Relaxed point defects in KNaNbTaO6 (P42mc)

Each is one defect in a periodic cell, named by the atoms that it adds and removes. Nearby atoms may have rearranged, and its site needn't be the most stable one. Unless it was free, the lattice is the bulk crystal's, which may come from another functional.

One O vacancy (K8Na8Nb8O47Ta8, charge +2), loosely relaxed in r2SCAN:
79
Lattice="-11.1939 0 0 0 -11.1939 0 -5.5969 -5.5969 8.0474" pbc="T T T"
Na -8.19 -11.186 0.058
Na -2.992 -0.108 0.057
Na -2.624 -5.627 0.221
Na -8.485 -5.619 0.27
Nb -11.182 -11.2 1.746
O -4.127 -9.841 1.899
O -6.973 -9.749 1.914
O -9.792 -7.001 1.939
O -4.217 -7.016 1.942
O -1.443 -6.971 1.917
O -7.039 -6.94 1.916
O -9.783 -4.189 1.948
O -4.176 -4.234 1.876
O -1.404 -4.166 1.941
O -4.244 -1.437 1.934
O -7.101 -1.323 1.861
O -1.459 -12.513 2.006
O -9.774 -9.824 2.007
Nb -5.567 -5.627 2.049
O -6.99 -4.165 1.951
Ta -2.789 -2.829 2.048
O -9.897 -12.597 2.145
Nb -5.582 -11.227 2.069
Ta -8.36 -8.42 2.052
Ta -2.774 -8.425 2.084
Nb -11.165 -5.624 2.073
Ta -8.365 -2.819 2.08
O -12.499 -9.762 2.21
O -2.874 -2.819 3.946
K -8.355 -11.205 4.009
O -5.62 -11.188 3.957
K -2.844 -11.198 4.008
O -8.344 -8.373 3.95
O -2.882 -8.345 3.975
K -13.962 -5.602 4.016
O -11.209 -5.61 3.965
K -8.398 -5.603 4.019
O -5.588 -5.566 3.971
O -8.334 -2.803 3.974
Na -5.564 -13.932 4.194
Na -5.601 -8.536 4.17
Na -11.175 -8.248 4.167
Na -11.148 -2.97 4.162
O -12.518 -12.595 5.734
O -9.886 -9.767 5.765
O -9.795 -12.557 5.895
O -12.603 -9.811 5.862
O -4.261 -9.721 5.918
O -6.982 -7.03 5.944
Nb -5.583 -5.623 5.922
O -9.816 -4.151 5.929
O -4.222 -15.342 5.968
O -6.973 -12.622 5.958
O -4.159 -12.56 5.971
O -7.05 -9.815 5.987
Ta -8.386 -8.434 6.049
O -12.602 -7.01 5.961
O -9.794 -6.999 5.951
O -4.185 -6.962 6.018
O -12.601 -4.176 5.957
O -7.01 -4.204 5.991
Ta -13.964 -14.008 6.052
Ta -8.366 -14.01 6.091
Nb -5.567 -11.217 6.103
Ta -13.976 -8.424 6.079
Nb -11.166 -5.62 6.085
Nb -11.184 -11.208 6.18
K -16.766 -13.976 8.037
K -11.163 -14.024 8.044
O -8.375 -14.006 8
O -13.966 -13.945 7.963
O -11.253 -11.187 7.999
O -5.593 -11.178 7.996
O -14.017 -8.416 7.985
K -11.206 -8.388 8.043
O -8.426 -8.384 7.962
K -5.597 -8.427 8.033
O -11.177 -5.585 7.975
O -5.619 -5.589 7.974

One Ta vacancy (K8Na8Nb8O48Ta7, charge -5), loosely relaxed in r2SCAN:
79
Lattice="-11.1939 0 0 0 -11.1939 0 -5.5969 -5.5969 8.0474" pbc="T T T"
K -5.681 -8.368 0.048
K -5.595 -2.788 0.002
K -0.005 -2.818 -0.001
K -11.066 -8.419 0.054
Na -2.754 -5.596 0.055
Na -2.757 -0.117 0.154
Na -8.15 -10.536 0.336
Na -8.52 -6.165 0.478
O -3.969 -4.386 1.696
O -9.748 -10.101 1.773
O -7.207 -12.437 1.873
O -3.981 -9.975 1.859
O -1.606 -6.825 1.863
O -9.593 -4.353 1.878
O -1.612 -12.45 1.999
O -6.76 -9.729 2.02
O -12.468 -9.62 2.021
O -4.315 -7.152 2.028
O -10.04 -7.067 2.047
O -7.013 -6.752 2.012
O -12.442 -3.999 2.035
Ta -8.387 -2.792 2.033
Ta -2.811 -2.813 1.976
O -4.376 -1.608 2.028
Nb -11.158 -11.202 2.063
Nb -5.615 -11.145 2.071
Ta -2.793 -8.396 2.061
Nb -11.162 -5.642 2.075
Nb -5.616 -5.592 2.074
O -6.812 -3.958 2.057
O -10.011 -1.652 2.104
Na -10.648 -8.602 3.582
Na -6.28 -8.269 3.607
K -8.383 -11.099 3.948
O -2.957 -2.879 3.936
O -5.608 -11.221 4.007
K -2.793 -11.197 4.001
O -11.144 -11.034 4.003
O -2.808 -8.388 3.983
K -8.406 -5.702 3.97
K -2.795 -5.596 3.991
O -11.203 -5.531 4.011
O -5.519 -5.465 4.004
Na -11.196 -2.872 4.005
O -8.403 -2.794 3.981
Na -5.499 -13.962 4.067
O -8.507 -8.457 4.178
O -12.432 -12.746 5.716
O -6.831 -7.149 5.836
O -9.94 -15.223 5.924
O -6.888 -12.727 5.94
O -4.326 -9.648 5.925
O -12.478 -7.127 5.92
O -4.331 -15.274 6.005
Ta -13.957 -13.991 5.997
O -15.295 -12.479 5.953
O -9.667 -12.466 6.026
O -12.737 -9.9 6.026
Ta -8.378 -8.407 6.002
O -12.719 -4.321 5.994
O -7.149 -4.316 6.008
Ta -8.378 -14.017 6.064
Nb -11.184 -11.2 6.076
Nb -5.57 -11.193 6.08
O -7.14 -9.941 6.137
O -9.91 -9.693 6.135
Ta -13.975 -8.415 6.069
O -15.257 -6.873 6.057
O -9.653 -6.834 6.11
Nb -11.185 -5.619 6.077
Nb -5.561 -5.625 6.084
O -13.936 -13.877 7.809
O -8.403 -13.978 7.99
O -11.326 -11.248 7.976
O -5.569 -11.207 7.994
O -14.003 -8.388 7.999
O -8.339 -8.234 8.04
O -5.79 -5.667 7.984
O -11.228 -5.582 7.992

One Nb vacancy (K8Na8Nb7O48Ta8, charge -5), loosely relaxed in r2SCAN:
79
Lattice="-11.1939 0 0 0 -11.1939 0 -5.5969 -5.5969 8.0474" pbc="T T T"
Na -2.823 -5.623 0.038
K -11.173 -8.508 0.065
Na -8.265 -5.642 0.073
K -11.216 -2.71 0.063
Na -9.017 -11.414 0.422
Na -2.208 -11.043 0.449
O -9.515 -9.824 1.846
O -3.984 -4.437 1.756
O -7.16 -12.404 1.865
O -4.034 -9.98 1.864
O -7.194 -6.763 1.938
O -1.607 -6.789 1.876
O -9.58 -4.416 1.861
O -12.547 -9.533 2.041
Ta -8.376 -8.426 2.019
Ta -2.77 -8.41 2.032
O -9.961 -7.139 2.047
Nb -5.589 -5.591 1.987
O -12.444 -4.061 2.026
Ta -8.431 -2.8 2.029
Ta -2.8 -2.788 2.027
O -1.66 -1.383 1.964
Nb -5.598 -11.209 2.064
O -6.768 -9.563 2.06
O -4.424 -7.193 2.082
Nb -11.192 -5.608 2.099
O -6.773 -3.986 2.053
O -9.842 -1.659 2.056
O -4.425 -1.617 2.065
Na -10.992 -8.99 3.535
Na -11.36 -13.355 3.571
K -13.883 -11.183 3.938
K -8.494 -11.213 3.927
O -5.609 -11.168 3.978
O -8.443 -8.411 3.992
Na -5.534 -8.372 4.023
O -2.868 -8.387 4.009
O -11.206 -5.573 3.991
K -8.371 -5.602 4.013
K -2.812 -5.602 4
O -5.565 -5.478 3.955
O -2.883 -2.868 3.992
O -8.336 -2.817 4.008
O -11.175 -11.127 4.143
Na -5.628 -2.932 4.055
O -6.856 -7.171 5.813
O -9.942 -15.232 5.926
O -12.471 -12.768 5.864
O -6.854 -12.736 5.928
O -4.37 -9.62 5.928
O -12.47 -7.133 5.921
O -4.339 -15.207 5.967
Ta -13.962 -14.03 6.044
Ta -8.396 -14.009 6.043
O -15.245 -12.439 6.008
Nb -11.179 -11.205 5.964
O -7.161 -9.935 6.032
O -9.922 -9.622 6.019
Ta -13.969 -8.402 6.042
Ta -8.384 -8.413 6.04
O -15.246 -6.874 6.021
O -9.658 -6.853 6.028
O -7.156 -4.307 6.036
O -9.618 -12.445 6.098
Nb -5.565 -11.213 6.096
O -12.791 -9.935 6.101
Nb -11.163 -5.616 6.103
Nb -5.587 -5.621 6.052
O -12.747 -4.329 6.061
O -5.657 -5.627 7.865
K -11.177 -13.972 8.028
O -8.409 -13.96 7.995
O -13.95 -13.85 7.981
O -11.3 -11.226 8.031
O -5.613 -11.193 7.997
O -13.997 -8.384 7.994
K -11.198 -8.417 8.033
O -8.383 -8.356 7.974
O -11.194 -5.594 7.999

One interstitial O atom (K8Na8Nb8O49Ta8, charge -2), loosely relaxed in r2SCAN:
81
Lattice="-11.1939 0 0 0 -11.1939 0 -5.5969 -5.5969 8.0474" pbc="T T T"
K -5.637 -8.372 0.034
K -11.223 -2.753 0.044
K -5.598 -2.806 0.032
Na -8.337 -5.681 0.242
Na -2.697 -11.258 0.273
Na -2.853 -5.542 0.331
O -9.128 -10.419 1.478
O -1.545 -9.886 1.787
O -1.424 -6.986 1.8
O -9.669 -6.834 1.793
O -7.064 -1.348 1.843
O -7.075 -4.208 1.874
O -4.193 -1.36 1.893
O -4.201 -9.761 1.994
Ta -8.64 -8.568 2.04
Ta -2.775 -8.408 2.034
O -7.024 -7.005 1.962
O -4.181 -6.976 1.974
O -9.843 -4.158 2.02
O -4.241 -4.161 1.985
O -1.454 -4.217 1.965
Ta -2.772 -2.739 2.045
O -1.42 -1.399 1.965
Nb -5.636 -11.145 2.086
Nb -10.987 -10.908 2.061
O -6.886 -9.661 2.114
Nb -11.174 -5.619 2.069
Nb -5.67 -5.63 2.073
Ta -8.443 -2.754 2.056
O -9.897 -1.498 2.109
O -10.526 -9.014 2.552
Na -11.262 -13.704 3.886
O -2.84 -13.953 3.996
O -5.616 -11.329 3.977
O -11.205 -11.212 3.958
K -8.36 -11.224 4.049
K -2.772 -11.185 3.978
O -13.868 -8.355 3.956
O -8.359 -8.385 3.967
Na -5.84 -8.335 3.952
O -11.25 -5.737 3.966
K -8.407 -5.611 3.991
O -5.661 -5.558 3.997
K -2.828 -5.573 3.99
O -8.264 -2.786 3.972
Na -5.537 -2.824 4.031
Na -11.317 -8.276 4.436
O -4.322 -9.651 5.81
O -9.924 -4.07 5.818
O -4.333 -15.248 5.928
O -12.56 -12.644 5.943
O -9.758 -12.539 5.927
O -7.074 -9.827 5.949
O -9.899 -9.682 5.905
O -6.965 -12.64 5.991
O -15.327 -12.491 6.04
O -12.682 -9.823 6.012
Ta -8.384 -8.419 6.043
O -12.595 -7.021 6.041
O -6.971 -7.044 5.959
O -15.341 -6.903 5.983
O -9.767 -6.936 6.001
O -12.712 -4.252 6.004
Ta -13.989 -13.997 6.071
Ta -8.387 -14 6.06
Nb -11.17 -11.211 6.062
Nb -5.575 -11.189 6.09
Ta -14.006 -8.42 6.058
Nb -11.157 -5.572 6.086
Nb -5.595 -5.601 6.103
O -7.119 -4.255 6.054
Na -13.777 -5.819 7.841
O -11.195 -16.699 7.981
O -8.501 -13.971 7.961
O -14.024 -13.947 7.998
K -5.642 -13.942 7.994
O -11.162 -11.193 7.967
O -5.602 -11.087 7.969
O -14.098 -8.392 7.977
O -8.412 -8.426 7.971
O -5.628 -5.572 8.005

One interstitial O atom (K8Na8Nb8O49Ta8, charge -1, atomic moments summing to 0.9 μB), loosely relaxed in r2SCAN:
81
Lattice="-11.1939 0 0 0 -11.1939 0 -5.5969 -5.5969 8.0474" pbc="T T T"
K -5.618 -8.375 0.021
K -5.605 -2.791 0.024
K -0.024 -2.776 0.024
Na -2.747 -11.231 0.243
Na -8.35 -5.63 0.232
Na -2.811 -5.571 0.299
O -9.158 -10.414 1.731
O -1.586 -9.918 1.817
O -1.395 -7.016 1.834
O -9.648 -6.808 1.816
O -7.096 -1.316 1.826
O -7.029 -6.994 1.933
O -7.067 -4.191 1.883
O -4.194 -1.352 1.89
O -1.417 -1.383 1.938
O -4.223 -9.748 2.002
Ta -8.511 -8.48 2.042
Ta -2.782 -8.416 2.039
O -4.173 -6.954 1.966
O -9.835 -4.156 2.007
O -1.461 -4.214 1.968
O -4.238 -4.149 1.976
Ta -8.433 -2.764 2.05
Nb -5.626 -11.154 2.08
Nb -11.096 -11.064 2.07
O -6.872 -9.637 2.075
Nb -11.165 -5.615 2.069
Nb -5.635 -5.618 2.083
Ta -2.778 -2.762 2.055
O -9.934 -1.529 2.077
O -10.504 -9.052 2.276
O -2.829 -13.933 3.983
Na -11.184 -13.822 4
O -5.624 -11.315 3.97
O -11.236 -11.154 3.955
K -2.799 -11.183 4.008
O -13.88 -8.361 3.957
O -8.431 -8.357 3.955
Na -5.75 -8.402 4.032
O -11.236 -5.727 3.962
K -8.405 -5.592 4.011
O -5.667 -5.564 3.983
K -2.812 -5.583 3.997
O -8.287 -2.775 3.965
Na -5.574 -14.008 4.112
K -8.365 -11.221 4.074
Na -11.249 -8.334 4.334
O -4.313 -9.664 5.826
O -9.915 -4.073 5.825
O -4.319 -15.26 5.888
O -9.789 -12.548 5.917
O -7.059 -9.792 5.921
O -9.891 -9.689 5.907
O -12.581 -12.625 5.961
O -6.992 -12.615 5.989
O -15.346 -12.507 6.042
O -12.671 -9.811 6.014
O -12.6 -7.01 6.023
O -6.985 -7.025 5.959
O -9.772 -6.939 6.009
O -4.164 -6.918 5.958
O -12.694 -4.23 5.973
O -7.1 -4.234 6.04
Ta -13.988 -14.005 6.065
Ta -8.39 -14.003 6.061
Nb -11.176 -11.205 6.097
Nb -5.576 -11.19 6.091
Ta -13.998 -8.416 6.058
Ta -8.387 -8.413 6.069
Nb -11.162 -5.582 6.086
Nb -5.584 -5.604 6.094
Na -13.84 -5.746 7.919
O -5.571 -16.754 7.996
O -11.201 -16.698 7.977
O -14.034 -14.019 7.996
O -8.492 -13.967 7.966
K -5.641 -13.952 7.952
O -11.164 -11.178 7.983
O -5.63 -11.095 7.972
O -14.089 -8.386 7.973
O -8.413 -8.427 7.979

One interstitial K atom (K9Na8Nb8O48Ta8, charge +1), loosely relaxed in r2SCAN:
81
Lattice="-11.1939 0 0 0 -11.1939 0 -5.5969 -5.5969 8.0474" pbc="T T T"
K -11.158 -8.436 0.009
Na -8.309 -11.249 0.122
Na -2.717 -11.256 0.156
Na -8.312 -5.664 0.151
Na -2.731 -5.651 0.178
O -7.064 -6.942 1.838
O -1.472 -1.351 1.84
O -7.064 -1.342 1.844
O -9.699 -9.879 1.915
O -4.131 -9.871 1.892
O -6.935 -9.789 1.853
O -4.208 -7.052 1.87
O -1.453 -6.961 1.89
O -9.698 -4.253 1.885
O -4.133 -4.256 1.912
O -1.361 -4.177 1.874
O -9.792 -1.478 1.855
Nb -11.134 -11.309 2.038
O -12.54 -9.78 1.994
Ta -8.299 -8.462 2.009
Ta -2.774 -8.479 1.977
O -9.804 -7.067 1.994
Nb -11.093 -5.6 2.005
O -6.919 -4.147 2.021
Ta -2.747 -2.853 2.033
Ta -8.311 -2.839 2.049
O -4.237 -1.487 2.019
Nb -5.544 -11.262 2.079
Nb -5.55 -5.67 2.061
O -11.151 -11.364 3.943
O -8.245 -8.445 3.937
O -2.894 -8.401 3.926
O -11.191 -5.485 3.929
O -13.908 -2.813 3.948
K -13.944 -11.228 4.012
K -8.346 -11.239 4.023
O -5.62 -11.159 3.961
K -10.826 -8.787 3.981
Na -12.435 -7.14 4.008
O -5.59 -5.696 3.952
K -8.359 -5.645 4.009
K -2.959 -5.444 4.019
O -8.423 -2.778 3.956
Na -5.538 -14.064 4.191
Na -11.146 -14.025 4.218
Na -5.561 -8.453 4.218
O -6.998 -12.606 5.944
O -4.197 -12.631 5.908
O -12.54 -9.759 5.882
O -4.189 -9.799 5.927
O -9.829 -7.073 5.873
O -9.783 -4.193 5.919
O -6.971 -4.187 5.898
O -4.22 -4.168 5.901
O -9.796 -12.654 6.023
O -12.611 -12.598 5.985
O -9.711 -9.869 5.994
O -6.952 -9.78 6.017
O -7.019 -6.989 5.99
O -4.203 -7.041 5.999
O -12.573 -4.194 6
Ta -13.944 -14.033 6.068
Ta -8.332 -14.041 6.052
Nb -11.144 -11.263 6.114
Nb -5.546 -11.257 6.078
Ta -13.967 -8.476 6.109
Ta -8.329 -8.44 6.084
O -12.662 -6.95 6.072
Nb -11.105 -5.621 6.13
Nb -5.555 -5.648 6.097
O -8.357 -14.07 7.97
O -14.016 -14.009 7.973
K -11.158 -14.032 8.027
O -16.733 -11.233 7.977
O -11.249 -11.171 7.986
O -13.959 -8.53 7.991
K -16.758 -8.436 8.024
K -11.156 -8.435 8.034
O -8.418 -8.359 7.981
O -11.053 -5.63 7.991
O -5.594 -5.572 7.979

One interstitial Na atom (K8Na9Nb8O48Ta8, charge +1), loosely relaxed in r2SCAN:
81
Lattice="-11.1939 0 0 0 -11.1939 0 -5.5969 -5.5969 8.0474" pbc="T T T"
K -5.59 -2.803 0.021
Na -8.349 -11.222 0.133
Na -2.779 -5.618 0.137
Na -2.725 -11.23 0.187
Na -8.344 -5.657 0.183
O -9.765 -9.809 1.739
O -1.434 -9.786 1.771
O -9.794 -6.987 1.79
O -1.434 -6.98 1.827
O -7.025 -4.198 1.819
O -4.163 -4.218 1.793
O -7.057 -1.352 1.849
O -4.186 -1.387 1.845
O -4.197 -9.789 1.93
O -9.787 -4.191 1.94
O -1.431 -12.57 1.991
Nb -11.168 -11.247 2.047
O -6.992 -9.759 2.016
Ta -8.356 -8.423 2.011
Ta -2.805 -8.415 2.006
O -7.033 -6.973 1.978
O -4.218 -7.007 2.014
Nb -11.169 -5.587 2.039
O -12.592 -4.168 2.013
Ta -8.352 -2.82 2.034
Ta -2.799 -2.827 2.037
O -9.827 -12.618 2.056
Nb -5.572 -11.228 2.061
Nb -5.574 -5.607 2.066
Na -11.182 -8.435 2.848
O -5.584 -11.269 3.939
O -11.207 -10.864 3.917
O -13.835 -8.417 3.92
O -8.657 -8.389 3.914
O -11.179 -5.771 3.929
O -5.614 -5.41 3.933
O -8.295 -2.825 3.933
O -2.956 -2.793 3.931
K -8.394 -11.184 3.999
K -2.786 -11.179 4.001
K -13.968 -5.621 4
K -8.402 -5.611 4.002
Na -11.152 -14.049 4.171
Na -5.571 -14.024 4.233
Na -5.549 -8.451 4.183
Na -11.185 -8.417 5.048
O -12.587 -12.608 5.799
O -9.837 -12.627 5.799
O -6.976 -9.739 5.83
O -6.993 -7.01 5.813
O -4.234 -7.026 5.819
O -12.577 -4.153 5.832
O -7.021 -12.582 5.927
O -4.226 -9.754 5.876
O -9.825 -4.157 5.862
Ta -13.969 -14.008 6.036
Ta -8.375 -14.006 6.042
O -4.195 -12.585 6.006
O -12.628 -6.979 6.002
O -7.022 -4.19 6.023
O -4.199 -4.182 5.975
Nb -11.176 -11.251 6.083
Nb -5.579 -11.209 6.076
O -12.63 -9.786 6.089
O -9.772 -9.799 6.067
Ta -14.006 -8.412 6.081
Ta -8.344 -8.408 6.068
O -9.788 -6.982 6.078
Nb -11.17 -5.577 6.103
Nb -5.577 -5.624 6.069
O -13.898 -13.975 7.939
K -5.592 -13.996 7.926
O -8.49 -13.905 7.94
O -11.263 -16.694 7.977
K -11.191 -13.998 8.042
O -11.212 -11.304 7.96
O -5.682 -11.11 7.952
O -8.289 -8.366 7.969
K -5.596 -8.406 8.046
O -14.099 -8.314 7.978
O -5.595 -5.697 7.953

One interstitial Ta atom (K8Na8Nb8O48Ta9, charge +5), loosely relaxed in r2SCAN:
81
Lattice="-11.1939 0 0 0 -11.1939 0 -5.5969 -5.5969 8.0474" pbc="T T T"
K -11.181 -8.408 0.036
Na -2.701 -5.711 0.041
Ta -8.18 -8.34 1.826
O -7.19 -6.768 1.839
O -7.14 -12.47 1.886
O -1.661 -12.409 1.851
Nb -11.245 -11.471 1.854
O -3.922 -9.998 1.903
O -6.776 -9.583 1.946
O -4.332 -7.175 1.946
O -1.578 -6.813 1.933
O -9.575 -4.45 1.898
O -4.008 -4.385 1.902
O -12.434 -4.015 1.93
Ta -2.832 -8.384 2.05
Nb -5.541 -5.582 2.046
O -6.806 -4.064 2.024
Ta -2.862 -2.837 2.011
O -10.01 -1.673 1.975
O -4.35 -1.603 2.049
Nb -5.546 -11.232 2.087
O -9.485 -10.098 2.054
Nb -11.23 -5.499 2.062
Ta -8.322 -2.868 2.059
O -12.097 -9.423 2.49
O -10.091 -7.533 2.451
Ta -10.313 -9.279 3.539
O -10.986 -11.16 3.897
O -8.416 -8.61 3.912
O -13.936 -2.828 3.948
K -13.948 -11.17 4.031
O -5.578 -11.157 3.967
O -2.934 -8.329 3.994
Na -12.124 -7.441 4.016
O -5.581 -5.674 3.956
K -8.411 -5.649 4.028
O -11.249 -5.446 3.979
O -8.394 -2.838 3.971
K -8.188 -11.403 4.088
K -2.856 -5.544 4.07
Na -5.64 -13.941 4.166
Na -5.469 -8.482 4.16
Na -11.087 -2.922 4.188
O -10.037 -9.545 5.53
O -4.309 -15.28 5.885
O -12.498 -12.654 5.893
O -6.954 -7.121 5.899
O -9.754 -6.943 5.947
O -9.877 -15.267 5.962
Ta -13.982 -14.031 5.955
O -6.878 -12.729 5.952
O -15.285 -12.521 5.96
O -12.672 -9.835 5.971
O -4.319 -9.696 5.957
O -12.634 -6.979 6.049
Nb -5.562 -5.605 5.993
O -7.091 -4.314 5.996
O -12.685 -15.411 6.101
Ta -8.337 -14.038 6.101
O -9.655 -12.472 6.074
Nb -11.19 -11.273 6.092
Nb -5.542 -11.249 6.13
O -7.163 -9.942 6.111
Ta -13.994 -8.442 6.112
Ta -8.328 -8.415 6.075
O -15.373 -6.92 6.115
Nb -11.134 -5.595 6.137
K -5.593 -8.472 7.949
O -5.635 -16.718 8.027
O -8.306 -14.067 8.044
K -11.116 -14.002 7.965
O -14.066 -13.945 7.995
O -16.694 -11.286 8.04
Na -13.976 -11.064 8.025
O -11.16 -11.131 7.968
O -14.004 -8.465 8.03
K -11.212 -8.387 7.984
O -8.479 -8.407 7.977
Na -13.814 -5.756 7.985
O -11.11 -5.593 8.026
Na -8.509 -5.586 8.005

One interstitial Nb atom (K8Na8Nb9O48Ta8, charge +5), loosely relaxed in r2SCAN:
81
Lattice="-11.1939 0 0 0 -11.1939 0 -5.5969 -5.5969 8.0474" pbc="T T T"
K -11.185 -8.403 0.03
Na -2.721 -5.704 0.043
O -1.66 -12.406 1.837
Nb -11.261 -11.438 1.845
Ta -8.206 -8.328 1.816
O -7.193 -6.771 1.826
O -7.14 -12.469 1.889
O -3.931 -9.998 1.904
O -4.332 -7.173 1.949
O -1.562 -6.829 1.929
O -9.576 -4.439 1.899
O -4.008 -4.385 1.909
O -12.435 -4.011 1.936
O -6.785 -9.585 1.968
Ta -2.847 -8.376 2.039
Nb -5.559 -5.563 2.042
O -6.812 -4.061 2.023
Ta -2.883 -2.819 2.006
O -10.008 -1.654 2
O -4.354 -1.6 2.048
Nb -5.568 -11.207 2.087
O -9.463 -10.114 2.077
Nb -11.243 -5.483 2.055
Ta -8.345 -2.849 2.058
O -12.094 -9.475 2.444
O -10.055 -7.541 2.42
Nb -10.294 -9.295 3.581
O -10.996 -11.17 3.919
O -8.401 -8.601 3.934
O -13.93 -2.82 3.948
K -13.949 -11.168 4.03
O -5.574 -11.171 3.971
O -2.917 -8.341 3.989
Na -12.107 -7.461 4
O -5.59 -5.684 3.954
K -8.415 -5.649 4.025
O -11.243 -5.461 3.974
O -8.383 -2.84 3.975
Na -5.647 -13.912 4.148
K -8.185 -11.406 4.102
K -2.854 -5.549 4.057
Na -5.47 -8.469 4.155
Na -11.085 -2.914 4.178
O -10.001 -9.582 5.574
Ta -13.981 -14.034 5.942
O -12.501 -12.659 5.904
O -6.95 -7.116 5.912
O -9.759 -6.959 5.947
O -4.314 -4.081 5.865
O -9.876 -15.275 5.958
O -6.875 -12.732 5.958
O -15.277 -12.519 5.975
O -12.659 -9.832 5.976
O -4.312 -9.697 5.954
O -12.63 -6.983 6.034
Nb -5.558 -5.601 5.98
O -7.094 -4.323 6.011
O -12.686 -15.418 6.091
Ta -8.337 -14.041 6.097
O -9.658 -12.486 6.078
Nb -11.193 -11.282 6.101
Nb -5.538 -11.247 6.13
O -7.149 -9.939 6.118
Ta -13.991 -8.44 6.105
Ta -8.318 -8.411 6.083
O -15.367 -6.921 6.1
Nb -11.136 -5.598 6.13
O -5.603 -16.717 8.023
O -8.312 -14.073 8.042
O -14.069 -13.973 7.993
K -11.127 -14.007 7.969
O -16.686 -11.28 8.041
Na -14.005 -11.055 8.022
O -11.151 -11.133 7.977
O -14.006 -8.454 8.027
K -5.585 -8.458 7.956
K -11.219 -8.382 7.985
O -8.477 -8.411 7.986
Na -13.823 -5.753 7.982
O -11.119 -5.593 8.023
Na -8.527 -5.569 8.008

One interstitial Nb atom (K8Na8Nb9O48Ta8, charge +4, atomic moments summing to 0.9 μB), loosely relaxed in r2SCAN:
81
Lattice="-11.1939 0 0 0 -11.1939 0 -5.5969 -5.5969 8.0474" pbc="T T T"
K -11.177 -8.416 0.031
Na -2.745 -5.697 0.06
Ta -8.252 -8.346 1.828
O -7.18 -6.797 1.841
O -7.126 -12.481 1.886
O -1.624 -12.423 1.879
Nb -11.24 -11.361 1.857
O -3.943 -10.007 1.886
O -1.552 -6.844 1.916
O -9.572 -4.434 1.88
O -4.007 -4.378 1.903
O -12.435 -4.038 1.928
O -9.568 -10.014 1.989
O -6.819 -9.623 1.958
Ta -2.827 -8.411 2.029
O -4.321 -7.179 1.958
Nb -5.552 -5.576 2.036
Nb -11.22 -5.503 2.05
O -6.818 -4.07 2.027
Ta -2.854 -2.807 2.009
O -9.969 -1.613 2.008
Nb -5.575 -11.208 2.085
Ta -8.354 -2.841 2.052
O -4.35 -1.604 2.068
O -12.195 -9.536 2.361
O -10.017 -7.473 2.394
Nb -10.326 -9.229 3.711
K -13.947 -11.17 4.022
O -5.579 -11.16 3.97
O -11.011 -11.147 3.96
O -8.393 -8.6 3.96
O -2.921 -8.352 3.988
Na -12.156 -7.404 3.971
K -8.41 -5.654 4.009
O -5.582 -5.683 3.957
K -2.864 -5.542 4.049
O -11.241 -5.442 3.973
O -13.916 -2.834 3.955
O -8.399 -2.838 3.972
Na -5.637 -13.931 4.118
K -8.225 -11.368 4.059
Na -5.485 -8.456 4.118
Na -11.095 -2.883 4.138
O -9.994 -9.587 5.691
O -4.319 -15.271 5.873
O -12.485 -12.681 5.896
O -6.867 -12.74 5.93
O -6.928 -7.134 5.896
O -9.736 -6.944 5.946
O -9.885 -15.268 5.956
Ta -13.98 -14.042 5.956
O -15.267 -12.514 5.964
O -12.684 -9.863 6.003
O -4.324 -9.685 5.953
O -12.608 -7.007 6.026
Nb -5.56 -5.609 5.985
O -7.1 -4.331 5.995
Ta -8.337 -14.038 6.085
O -9.647 -12.488 6.088
Nb -11.185 -11.291 6.099
Nb -5.54 -11.246 6.123
O -7.151 -9.955 6.148
Ta -13.989 -8.443 6.102
Ta -8.31 -8.424 6.084
O -15.348 -6.911 6.096
Nb -11.126 -5.6 6.129
O -12.694 -4.247 6.103
O -5.651 -16.751 8.003
O -8.309 -14.074 8.03
K -11.133 -14.018 7.989
O -14.047 -13.943 7.982
O -16.676 -11.294 8.032
O -11.158 -11.164 7.988
Na -13.969 -11.081 8.031
O -14 -8.448 8.024
K -11.202 -8.399 7.99
O -8.449 -8.377 7.997
K -5.573 -8.438 7.986
Na -13.837 -5.744 8.004
O -11.111 -5.611 8.02
Na -8.472 -5.591 8.024
